Relaxed structures: Sr3Ga3Ge2TaO14

In Sr3Ga3Ge2TaO14, one Ga atom in 6 was replaced by Si, Sn or Pb. All runs used one cell of 46 atoms, in which the atoms and the lattice relaxed.

Sr3Ga3Ge2TaO14 (P321), relaxed in r2SCAN+rVV10:
{"group": "P321", "cell": {"a": 8.354, "c": 5.104}, "sites": [["Ga", "3f", 0, 0.7527, 0.5], ["Ge", "2d", "1/3", "2/3", 0.4683], ["O", "2d", "1/3", "2/3", 0.8041], ["O", "6g", 0.0888, 0.2187, 0.7667], ["O", "6g", 0.159, 0.6962, 0.3186], ["Sr", "3e", 0, 0.4259, 0], ["Ta", "1a", 0, 0, 0]]}

Si substituting for Ga in Sr3Ga3Ge2TaO14 (P321), 1 in 6, relaxed in r2SCAN:
{"group": "C2", "cell": {"a": 14.445, "b": 8.363, "c": 10.314, "beta": 90.65}, "sites": [["Ga", "2b", 0, 0.7527, 0.5], ["Ga", "4c", 0.122, 0.1174, 0.4961], ["Ga", "4c", 0.1225, 0.1279, 0.9974], ["Ge", "4c", 0.1656, 0.4984, 0.4866], ["Ge", "4c", 0.1659, 0.5043, 0.9885], ["O", "4c", 0.0445, 0.1701, 0.1321], ["O", "4c", 0.045, 0.1688, 0.6328], ["O", "4c", 0.0557, 0.8394, 0.1147], ["O", "4c", 0.0651, 0.8431, 0.6354], ["O", "4c", 0.0724, 0.6236, 0.9223], ["O", "4c", 0.0784, 0.6148, 0.4104], ["O", "4c", 0.1096, 0.9751, 0.3591], ["O", "4c", 0.1159, 0.9852, 0.8624], ["O", "4c", 0.1486, 0.32, 0.9093], ["O", "4c", 0.1495, 0.3096, 0.4112], ["O", "4c", 0.1639, 0.502, 0.1544], ["O", "4c", 0.166, 0.4981, 0.6534], ["O", "4c", 0.2322, 0.0711, 0.5865], ["O", "4c", 0.2353, 0.0855, 0.085], ["Si", "2a", 0, 0.7446, 0], ["Sr", "4c", 0.0004, 0.4216, 0.7479], ["Sr", "4c", 0.2132, 0.7842, 0.2494], ["Sr", "4c", 0.2163, 0.7904, 0.7448], ["Ta", "4c", 0.0038, 0.0006, 0.7509]]}

Si substituting for Ga in Sr3Ga3Ge2TaO14 (P321), 1 in 6, relaxed in PBEsol:
{"group": "C2", "cell": {"a": 14.401, "b": 8.337, "c": 10.298, "beta": 90.69}, "sites": [["Ga", "2b", 0, 0.7536, 0.5], ["Ga", "4c", 0.1215, 0.1169, 0.4961], ["Ga", "4c", 0.1217, 0.1276, 0.9972], ["Ge", "4c", 0.1655, 0.4984, 0.4862], ["Ge", "4c", 0.1663, 0.5043, 0.9881], ["O", "4c", 0.0429, 0.1716, 0.132], ["O", "4c", 0.0438, 0.1704, 0.6331], ["O", "4c", 0.0571, 0.8408, 0.1153], ["O", "4c", 0.0666, 0.8445, 0.6352], ["O", "4c", 0.072, 0.6239, 0.9202], ["O", "4c", 0.0777, 0.6149, 0.408], ["O", "4c", 0.1095, 0.9721, 0.3591], ["O", "4c", 0.1157, 0.9814, 0.863], ["O", "4c", 0.149, 0.3191, 0.9068], ["O", "4c", 0.1495, 0.3087, 0.4087], ["O", "4c", 0.1642, 0.502, 0.1552], ["O", "4c", 0.1661, 0.4981, 0.6542], ["O", "4c", 0.2319, 0.0721, 0.5888], ["O", "4c", 0.2345, 0.0861, 0.0874], ["Si", "2a", 0, 0.7461, 0], ["Sr", "4c", 0.0005, 0.4215, 0.7482], ["Sr", "4c", 0.2129, 0.7842, 0.2494], ["Sr", "4c", 0.2164, 0.7909, 0.7449], ["Ta", "4c", 0.0038, 0.0005, 0.7508]]}

Si substituting for Ga in Sr3Ga3Ge2TaO14 (P321), 1 in 6, relaxed in r2SCAN+rVV10:
{"group": "C2", "cell": {"a": 14.365, "b": 8.322, "c": 10.29, "beta": 90.7}, "sites": [["Ga", "2b", 0, 0.7538, 0.5], ["Ga", "4c", 0.1214, 0.117, 0.4962], ["Ga", "4c", 0.1218, 0.1271, 0.9972], ["Ge", "4c", 0.1655, 0.4987, 0.4864], ["Ge", "4c", 0.1661, 0.5039, 0.9882], ["O", "4c", 0.0434, 0.1714, 0.1315], ["O", "4c", 0.0442, 0.1702, 0.6326], ["O", "4c", 0.0567, 0.8403, 0.1145], ["O", "4c", 0.0663, 0.8442, 0.6346], ["O", "4c", 0.0724, 0.6241, 0.9214], ["O", "4c", 0.0783, 0.616, 0.4094], ["O", "4c", 0.1099, 0.9738, 0.3591], ["O", "4c", 0.1164, 0.9829, 0.8627], ["O", "4c", 0.1483, 0.3192, 0.9084], ["O", "4c", 0.1488, 0.3095, 0.4105], ["O", "4c", 0.1638, 0.5018, 0.1545], ["O", "4c", 0.166, 0.4985, 0.6536], ["O", "4c", 0.2319, 0.0711, 0.5872], ["O", "4c", 0.2346, 0.0842, 0.0859], ["Si", "2a", 0, 0.7453, 0], ["Sr", "4c", 0.0005, 0.4227, 0.748], ["Sr", "4c", 0.2136, 0.7838, 0.249], ["Sr", "4c", 0.2171, 0.7895, 0.7447], ["Ta", "4c", 0.0039, 0.0006, 0.7509]]}

Sn substituting for Ga in Sr3Ga3Ge2TaO14 (P321), 1 in 6, relaxed in r2SCAN:
{"group": "C2", "cell": {"a": 14.558, "b": 8.391, "c": 10.434, "beta": 90.73}, "sites": [["Ga", "2b", 0, 0.243, 0.5], ["Ga", "4c", 0.1238, 0.8806, 0.9995], ["Ga", "4c", 0.1249, 0.8688, 0.4957], ["Ge", "4c", 0.1664, 0.495, 0.5156], ["Ge", "4c", 0.1687, 0.5084, 0.0156], ["O", "4c", 0.0456, 0.8197, 0.3644], ["O", "4c", 0.0465, 0.8295, 0.8644], ["O", "4c", 0.0651, 0.147, 0.3699], ["O", "4c", 0.071, 0.1633, 0.84], ["O", "4c", 0.0793, 0.3809, 0.5885], ["O", "4c", 0.0813, 0.3946, 0.0894], ["O", "4c", 0.0963, 0.0371, 0.1191], ["O", "4c", 0.1104, 0.0099, 0.6276], ["O", "4c", 0.1545, 0.6976, 0.0899], ["O", "4c", 0.1548, 0.6845, 0.5878], ["O", "4c", 0.1656, 0.4946, 0.3508], ["O", "4c", 0.1707, 0.5086, 0.851], ["O", "4c", 0.2302, 0.9335, 0.9099], ["O", "4c", 0.2321, 0.9219, 0.4099], ["Sn", "2a", 0, 0.2235, 0], ["Sr", "4c", 0.0037, 0.5717, 0.7504], ["Sr", "4c", 0.2107, 0.2148, 0.2491], ["Sr", "4c", 0.2175, 0.2072, 0.7423], ["Ta", "4c", 0.0052, 0.9973, 0.7426]]}

Sn substituting for Ga in Sr3Ga3Ge2TaO14 (P321), 1 in 6, relaxed in PBEsol:
{"group": "C2", "cell": {"a": 14.508, "b": 8.372, "c": 10.415, "beta": 90.75}, "sites": [["Ga", "2b", 0, 0.2419, 0.5], ["Ga", "4c", 0.1232, 0.8806, 0.9997], ["Ga", "4c", 0.1244, 0.8692, 0.4958], ["Ge", "4c", 0.1665, 0.4951, 0.516], ["Ge", "4c", 0.1686, 0.5084, 0.0159], ["O", "4c", 0.0441, 0.8183, 0.3646], ["O", "4c", 0.0449, 0.828, 0.8648], ["O", "4c", 0.0664, 0.1459, 0.3696], ["O", "4c", 0.0725, 0.1618, 0.8405], ["O", "4c", 0.0786, 0.381, 0.5907], ["O", "4c", 0.0806, 0.3951, 0.092], ["O", "4c", 0.0964, 0.0396, 0.1191], ["O", "4c", 0.1106, 0.0126, 0.6275], ["O", "4c", 0.1549, 0.6984, 0.0924], ["O", "4c", 0.1552, 0.6855, 0.59], ["O", "4c", 0.1657, 0.4946, 0.3501], ["O", "4c", 0.1704, 0.5096, 0.8503], ["O", "4c", 0.2299, 0.9318, 0.908], ["O", "4c", 0.2316, 0.921, 0.4075], ["Sn", "2a", 0, 0.2233, 0], ["Sr", "4c", 0.004, 0.5724, 0.7503], ["Sr", "4c", 0.2104, 0.215, 0.2488], ["Sr", "4c", 0.2175, 0.2064, 0.7419], ["Ta", "4c", 0.0052, 0.9972, 0.7427]]}

Sn substituting for Ga in Sr3Ga3Ge2TaO14 (P321), 1 in 6, relaxed in r2SCAN+rVV10:
{"group": "C2", "cell": {"a": 14.482, "b": 8.348, "c": 10.408, "beta": 90.77}, "sites": [["Ga", "2b", 0, 0.2417, 0.5], ["Ga", "4c", 0.1233, 0.8804, 0.9995], ["Ga", "4c", 0.1242, 0.8697, 0.496], ["Ge", "4c", 0.1664, 0.4954, 0.5157], ["Ge", "4c", 0.1688, 0.5079, 0.0158], ["O", "4c", 0.0445, 0.8184, 0.3649], ["O", "4c", 0.0455, 0.828, 0.8648], ["O", "4c", 0.066, 0.1466, 0.3698], ["O", "4c", 0.0717, 0.1634, 0.8409], ["O", "4c", 0.0794, 0.38, 0.5892], ["O", "4c", 0.0812, 0.3937, 0.0899], ["O", "4c", 0.0961, 0.0392, 0.1181], ["O", "4c", 0.1105, 0.0124, 0.6274], ["O", "4c", 0.1541, 0.6975, 0.0908], ["O", "4c", 0.1543, 0.6852, 0.5887], ["O", "4c", 0.1654, 0.4949, 0.3505], ["O", "4c", 0.1712, 0.5078, 0.8508], ["O", "4c", 0.2297, 0.9331, 0.9089], ["O", "4c", 0.2314, 0.9232, 0.4092], ["Sn", "2a", 0, 0.2227, 0], ["Sr", "4c", 0.0036, 0.5702, 0.7503], ["Sr", "4c", 0.2112, 0.2151, 0.2491], ["Sr", "4c", 0.2179, 0.2085, 0.7421], ["Ta", "4c", 0.0052, 0.9972, 0.7428]]}

Pb substituting for Ga in Sr3Ga3Ge2TaO14 (P321), 1 in 6, spin-polarized, relaxed in r2SCAN:
{"group": "C2", "cell": {"a": 14.606, "b": 8.491, "c": 10.433, "beta": 90.63}, "sites": [["Ga", "2b", 0, 0.2432, 0.5], ["Ga", "4c", 0.1237, 0.8819, 0.0002], ["Ga", "4c", 0.1259, 0.8648, 0.4966], ["Ge", "4c", 0.1666, 0.4935, 0.5167], ["Ge", "4c", 0.1712, 0.514, 0.0184], ["O", "4c", 0.0452, 0.8306, 0.8665], ["O", "4c", 0.0464, 0.8187, 0.3652], ["O", "4c", 0.0643, 0.1461, 0.3705], ["O", "4c", 0.0736, 0.1542, 0.8334], ["O", "4c", 0.0792, 0.3802, 0.5882], ["O", "4c", 0.0871, 0.4069, 0.1022], ["O", "4c", 0.1008, 0.0284, 0.1282], ["O", "4c", 0.1095, 0.0037, 0.627], ["O", "4c", 0.1548, 0.6814, 0.5884], ["O", "4c", 0.1597, 0.703, 0.0887], ["O", "4c", 0.1662, 0.4949, 0.3522], ["O", "4c", 0.1678, 0.5099, 0.8538], ["O", "4c", 0.2279, 0.9384, 0.9088], ["O", "4c", 0.2324, 0.9191, 0.4104], ["Pb", "2a", 0, 0.2354, 0], ["Sr", "4c", 0.0054, 0.5751, 0.7485], ["Sr", "4c", 0.21, 0.2177, 0.248], ["Sr", "4c", 0.2178, 0.2035, 0.739], ["Ta", "4c", 0.0034, 0.9947, 0.7421]]}

Pb substituting for Ga in Sr3Ga3Ge2TaO14 (P321), 1 in 6, spin-polarized, relaxed in PBEsol:
{"group": "C2", "cell": {"a": 14.555, "b": 8.468, "c": 10.413, "beta": 90.68}, "sites": [["Ga", "2a", 0, 0.2421, 0], ["Ga", "4c", 0.1233, 0.8822, 0.5003], ["Ga", "4c", 0.1253, 0.8646, 0.9965], ["Ge", "4c", 0.1668, 0.493, 0.0173], ["Ge", "4c", 0.1709, 0.5145, 0.5188], ["O", "4c", 0.0439, 0.8293, 0.3668], ["O", "4c", 0.0447, 0.8171, 0.8655], ["O", "4c", 0.0656, 0.1455, 0.8702], ["O", "4c", 0.0751, 0.153, 0.3339], ["O", "4c", 0.0786, 0.38, 0.0905], ["O", "4c", 0.0861, 0.4074, 0.6041], ["O", "4c", 0.1006, 0.0316, 0.6276], ["O", "4c", 0.1098, 0.0063, 0.1265], ["O", "4c", 0.1554, 0.682, 0.0907], ["O", "4c", 0.1601, 0.7043, 0.5915], ["O", "4c", 0.1665, 0.4944, 0.8517], ["O", "4c", 0.1676, 0.5125, 0.3531], ["O", "4c", 0.228, 0.9367, 0.4069], ["O", "4c", 0.2319, 0.9175, 0.9079], ["Pb", "2b", 0, 0.2345, 0.5], ["Sr", "4c", 0.0061, 0.576, 0.2487], ["Sr", "4c", 0.2095, 0.2179, 0.7477], ["Sr", "4c", 0.2179, 0.2013, 0.238], ["Ta", "4c", 0.0036, 0.9949, 0.2422]]}

Pb substituting for Ga in Sr3Ga3Ge2TaO14 (P321), 1 in 6, spin-polarized, relaxed in r2SCAN+rVV10:
{"group": "C2", "cell": {"a": 14.53, "b": 8.445, "c": 10.405, "beta": 90.62}, "sites": [["Ga", "2a", 0, 0.2421, 0], ["Ga", "4c", 0.1229, 0.8818, 0.5003], ["Ga", "4c", 0.1252, 0.8657, 0.9967], ["Ge", "4c", 0.1666, 0.4939, 0.0169], ["Ge", "4c", 0.1716, 0.5133, 0.5187], ["O", "4c", 0.044, 0.8292, 0.367], ["O", "4c", 0.0454, 0.8175, 0.8659], ["O", "4c", 0.0654, 0.1459, 0.8706], ["O", "4c", 0.0741, 0.1539, 0.334], ["O", "4c", 0.0793, 0.3793, 0.089], ["O", "4c", 0.0875, 0.4056, 0.6033], ["O", "4c", 0.1014, 0.0295, 0.6284], ["O", "4c", 0.1097, 0.0064, 0.1266], ["O", "4c", 0.1542, 0.6822, 0.0894], ["O", "4c", 0.1594, 0.7029, 0.5894], ["O", "4c", 0.1661, 0.4953, 0.8521], ["O", "4c", 0.1681, 0.5085, 0.3536], ["O", "4c", 0.2272, 0.9382, 0.4077], ["O", "4c", 0.2317, 0.9206, 0.9096], ["Pb", "2b", 0, 0.2354, 0.5], ["Sr", "4c", 0.0053, 0.574, 0.2485], ["Sr", "4c", 0.2107, 0.2179, 0.7482], ["Sr", "4c", 0.2181, 0.205, 0.2389], ["Ta", "4c", 0.0032, 0.9948, 0.2422]]}
